Relaxed structures: Ca2Pt7GaSi3

In Ca2Pt7GaSi3, one Si atom in 6 (5-fold site) was replaced by As or Bi. All runs used one cell of 26 atoms, in which the atoms and the lattice relaxed.

As substituting for Si (5-fold site) in Ca2Pt7GaSi3 (I-4m2), 1 in 6, relaxed in r2SCAN:
26
Lattice="4.0313 4.0281 0 -4.0321 4.0289 0 -2.016 2.0145 13.8301" pbc="T T T"
Pt -4.032 4.029 0.009
Pt -2.028 4.029 1.948
Pt 2.028 4.028 1.948
Pt -0.001 2.001 1.956
Pt 0 6.056 1.956
Si -4.032 4.029 3.291
As 0 4.029 3.378
Ca -2.016 2.014 4.53
Ca -2.016 6.043 4.53
Pt -4.032 4.029 5.659
Pt 0 4.029 5.828
Si -2.053 4.031 6.944
Si -1.98 8.055 6.944
Pt -2.016 2.014 8.153
Pt -2.016 6.043 8.157
Ca -4.032 4.029 9.322
Ca 0 4.029 9.292
Si -2.016 2.014 10.517
Si -2.016 6.043 10.524
Pt -2.015 4.025 11.832
Pt -4.037 6.044 11.835
Pt 0.004 6.042 11.835
Pt -2.018 8.061 11.832
Ga -4.032 4.029 13.793
Ga 0 4.029 13.797
Pt -2.016 6.043 13.808

As substituting for Si (5-fold site) in Ca2Pt7GaSi3 (I-4m2), 1 in 6, relaxed in PBEsol:
26
Lattice="4.006 4.0022 0 -4.006 4.0022 0 -2.003 2.0011 13.7934" pbc="T T T"
Pt -4.006 4.002 0.007
Pt -0.001 1.99 1.946
Pt -2.013 4.003 1.94
Pt 2.013 4.002 1.94
Pt 0.001 6.014 1.946
Si -4.006 4.002 3.291
As 0 4.002 3.38
Ca -2.003 2.001 4.513
Ca -2.003 6.003 4.512
Pt -4.006 4.002 5.648
Pt 0 4.002 5.817
Si -2.043 4.005 6.925
Si -1.963 8.002 6.925
Pt -2.003 2.001 8.124
Pt -2.003 6.003 8.129
Ca -4.006 4.002 9.305
Ca 0 4.002 9.273
Si -2.003 2.001 10.478
Si -2.003 6.003 10.486
Pt -2.002 3.999 11.806
Pt -4.01 6.004 11.81
Pt 0.004 6.003 11.81
Pt -2.004 8.008 11.806
Ga -4.006 4.002 13.757
Ga 0 4.002 13.761
Pt -2.003 6.003 13.773

As substituting for Si (5-fold site) in Ca2Pt7GaSi3 (I-4m2), 1 in 6, relaxed in HSE06:
26
Lattice="4.0276 4.0261 0 -4.0282 4.0266 0 -2.0141 2.0133 13.7918" pbc="T T T"
Pt -4.028 4.027 0.013
Pt -2.027 4.026 1.949
Pt 2.026 4.026 1.949
Pt 0 1.999 1.96
Pt 0 6.053 1.96
Si -4.028 4.027 3.287
As 0 4.026 3.361
Ca -2.014 2.013 4.519
Ca -2.014 6.04 4.519
Pt -4.028 4.027 5.66
Pt 0 4.026 5.81
Si -2.047 4.029 6.924
Si -1.982 8.05 6.924
Pt -2.014 2.013 8.116
Pt -2.014 6.04 8.12
Ca -4.028 4.027 9.296
Ca 0 4.026 9.268
Si -2.014 2.013 10.486
Si -2.014 6.04 10.493
Pt -2.014 4.022 11.8
Pt -4.033 6.041 11.798
Pt 0.004 6.039 11.798
Pt -2.015 8.057 11.8
Ga -4.028 4.027 13.751
Ga 0 4.026 13.754
Pt -2.014 6.04 13.772

Bi substituting for Si (5-fold site) in Ca2Pt7GaSi3 (I-4m2), 1 in 6, relaxed in r2SCAN:
26
Lattice="4.0591 4.0604 0 -4.061 4.0623 0 -2.0305 2.0312 13.9986" pbc="T T T"
Pt -0.002 1.973 1.833
Pt -2.086 4.062 1.836
Pt 2.085 4.061 1.836
Pt 0 6.15 1.833
Si -4.061 4.062 3.249
Bi -0.001 4.061 3.509
Ca -2.031 2.031 4.75
Ca -2.032 6.093 4.746
Pt -4.061 4.062 5.645
Pt -0.001 4.061 6.233
Si -2.179 4.061 7.107
Si -1.884 8.124 7.107
Pt -2.031 2.031 8.291
Pt -2.032 6.093 8.285
Ca -0.001 4.061 9.421
Ca -4.061 4.062 9.505
Si -2.032 6.093 10.65
Si -2.031 2.031 10.655
Pt -2.027 4.062 11.947
Pt -2.036 8.123 11.947
Pt -4.062 6.095 11.951
Pt -0.001 6.09 11.951
Pt -2.031 2.031 13.889
Ga -4.061 4.062 13.936
Ga -0.001 4.061 13.949
Pt -2.032 6.093 13.92

Bi substituting for Si (5-fold site) in Ca2Pt7GaSi3 (I-4m2), 1 in 6, relaxed in PBEsol:
26
Lattice="4.0292 4.0319 0 -4.0304 4.0331 0 -2.0152 2.0165 13.9727" pbc="T T T"
Pt -0.002 1.967 1.827
Pt -2.062 4.032 1.832
Pt 2.061 4.033 1.832
Pt 0 6.098 1.827
Si -4.03 4.033 3.24
Bi -0.001 4.032 3.527
Ca -2.015 2.017 4.738
Ca -2.016 6.049 4.735
Pt -4.03 4.033 5.623
Pt -0.001 4.032 6.244
Si -2.181 4.033 7.091
Si -1.851 8.065 7.091
Pt -2.015 2.017 8.266
Pt -2.016 6.049 8.262
Ca -0.001 4.032 9.408
Ca -4.03 4.033 9.498
Si -2.015 2.017 10.621
Si -2.016 6.049 10.619
Pt -2.012 4.032 11.93
Pt 0 6.047 11.934
Pt -4.031 6.051 11.934
Pt -2.02 8.066 11.93
Pt -2.015 2.017 13.868
Ga -4.03 4.033 13.905
Ga -0.001 4.032 13.917
Pt -2.016 6.049 13.892

Bi substituting for Si (5-fold site) in Ca2Pt7GaSi3 (I-4m2), 1 in 6, relaxed in HSE06:
26
Lattice="4.0536 4.0584 0 -4.052 4.0568 0 -2.026 2.0284 13.9772" pbc="T T T"
Pt -0.002 1.972 1.84
Pt -2.08 4.058 1.842
Pt 2.082 4.058 1.842
Pt 0.004 6.143 1.84
Si -4.052 4.057 3.243
Bi 0.001 4.058 3.498
Ca -2.026 2.028 4.735
Ca -2.025 6.086 4.734
Pt -4.052 4.057 5.642
Pt 0.001 4.058 6.222
Si -2.176 4.057 7.096
Si -1.874 8.115 7.096
Pt -2.026 2.028 8.268
Pt -2.025 6.086 8.263
Ca 0.001 4.058 9.407
Ca -4.052 4.057 9.49
Si -2.026 2.028 10.639
Si -2.025 6.086 10.635
Pt -2.022 4.057 11.929
Pt -4.052 6.087 11.93
Pt 0.002 6.085 11.93
Pt -2.028 8.115 11.929
Pt -2.026 2.028 13.875
Ga -4.052 4.057 13.911
Ga 0.001 4.058 13.924
Pt -2.025 6.086 13.899

Bi substituting for Si (5-fold site) in Ca2Pt7GaSi3 (I-4m2), 1 in 6, relaxed in HISS:
26
Lattice="4.0393 4.0461 0 -4.0425 4.0493 0 -2.0212 2.0247 13.9324" pbc="T T T"
Pt -0.003 1.967 1.837
Pt 2.074 4.045 1.835
Pt -2.077 4.051 1.835
Pt 0 6.129 1.837
Si -4.042 4.049 3.232
Bi -0.002 4.048 3.48
Ca -2.021 2.025 4.721
Ca -2.023 6.072 4.717
Pt -4.042 4.049 5.627
Pt -0.002 4.048 6.194
Si -2.17 4.048 7.075
Si -1.876 8.097 7.075
Pt -2.021 2.025 8.24
Pt -2.023 6.072 8.234
Ca -0.002 4.048 9.377
Ca -4.042 4.049 9.459
Si -2.021 2.025 10.608
Si -2.023 6.072 10.604
Pt -2.019 4.048 11.893
Pt -4.044 6.074 11.892
Pt -0.001 6.07 11.892
Pt -2.027 8.097 11.893
Pt -2.021 2.025 13.833
Ga -4.042 4.049 13.865
Ga -0.002 4.048 13.875
Pt -2.023 6.072 13.855
